Relaxed structures: monolayer PbI2 on ZrTe2

The learned potential PET-MAD placed the sheet on the contact. DFT then relaxed the sheet and the contact's outer planes.

The sheet on a slab of the contact (I6Pb3Te16Zr8), relaxed in r2SCAN+rVV10:
33
Lattice="0 7.8908 0 -6.8336 -3.9454 0 0 0 32.0351" pbc="T T F"
Te -5.695 -1.973 7.117
Te -2.278 0 7.117
Te -5.695 1.973 7.117
Te -2.278 3.945 7.117
Zr -4.556 0 8.912
Zr -1.139 1.973 8.912
Zr -4.556 3.945 8.912
Zr -1.139 5.918 8.912
Te -3.417 -1.973 10.699
Te 0 0 10.699
Te -3.417 1.973 10.699
Te 0 3.945 10.699
Te -5.69 -1.98 13.923
Te -2.275 -0.004 13.914
Te -5.691 1.971 13.923
Te -2.279 3.941 13.923
Zr -4.548 -0.005 15.707
Zr -1.139 1.965 15.707
Zr -4.553 3.941 15.715
Zr -1.139 5.919 15.707
Te -6.83 -0.003 17.469
Te -3.413 1.966 17.514
Te -3.415 5.914 17.513
Te 0 7.887 17.514
I -2.307 -0.088 21.166
I -4.592 3.859 21.172
I -0.038 3.845 21.255
Pb -4.574 1.233 23.08
Pb -0.035 1.204 23.088
Pb -2.328 5.18 23.083
I -4.599 -1.397 24.97
I -2.307 2.547 24.969
I -0.031 6.466 24.971

The sheet on a slab of the contact (I14Pb7Te36Zr18), relaxed in r2SCAN+rVV10:
75
Lattice="-2.2779 11.8361 0 -9.1115 -7.8908 0 0 0 31.8732" pbc="T T F"
Te -8.352 -5.699 7.091
Te -5.315 -3.069 7.091
Te -9.111 -1.754 7.091
Te -2.278 -0.438 7.091
Te -6.074 0.877 7.091
Te -9.871 2.192 7.091
Te -3.037 3.507 7.091
Te -6.834 4.822 7.091
Te -3.796 7.452 7.091
Zr -7.593 -3.507 8.854
Zr -4.556 -0.877 8.854
Zr -8.352 0.438 8.854
Zr -1.519 1.754 8.854
Zr -5.315 3.069 8.854
Zr -9.111 4.384 8.854
Zr -2.278 5.699 8.854
Zr -6.074 7.014 8.854
Zr -3.037 9.644 8.854
Te -6.074 -5.261 10.609
Te -3.037 -2.63 10.609
Te -6.834 -1.315 10.609
Te 0 0 10.609
Te -3.796 1.315 10.609
Te -7.593 2.63 10.609
Te -0.759 3.945 10.609
Te -4.556 5.26 10.609
Te -1.519 7.891 10.609
Te -8.358 -5.688 13.839
Te -5.323 -3.055 13.831
Te -9.1 -1.746 13.833
Te -2.277 -0.439 13.841
Te -6.078 0.868 13.831
Te -9.865 2.198 13.839
Te -3.032 3.501 13.822
Te -6.843 4.83 13.819
Te -3.784 7.465 13.822
Zr -7.594 -3.499 15.602
Zr -4.556 -0.877 15.6
Zr -8.349 0.444 15.602
Zr -1.523 1.751 15.596
Zr -5.322 3.07 15.566
Zr -9.116 4.398 15.591
Zr -2.271 5.697 15.573
Zr -6.069 7.025 15.566
Zr -3.026 9.649 15.596
Te -6.057 -5.243 17.342
Te -3.815 1.324 17.346
Te -7.595 2.651 17.345
Te -4.556 5.262 17.302
Te -5.301 9.202 17.349
Te -9.109 -7.884 17.369
Te -6.832 -1.309 17.375
Te -10.626 -0.013 17.351
Te -0.769 3.941 17.354
I -4.615 -2.512 21.037
I -9.101 -2.441 21.034
I -6.788 1.405 21.044
I -2.252 1.473 21.016
I -9.113 5.365 21.029
I -2.295 9.349 21.014
I -4.559 5.408 21.114
Pb -9.103 -5.112 22.898
Pb -2.29 -1.176 22.885
Pb -9.107 2.747 22.9
Pb -4.54 2.749 22.948
Pb -2.266 6.734 22.948
Pb -6.835 -1.184 22.962
Pb -6.859 6.712 22.955
I -9.115 -7.758 24.761
I -6.854 -3.826 24.845
I -4.529 0.128 24.83
I -9.115 0.155 24.843
I -6.841 4.057 24.808
I -2.256 4.087 24.809
I -4.569 8.052 24.804
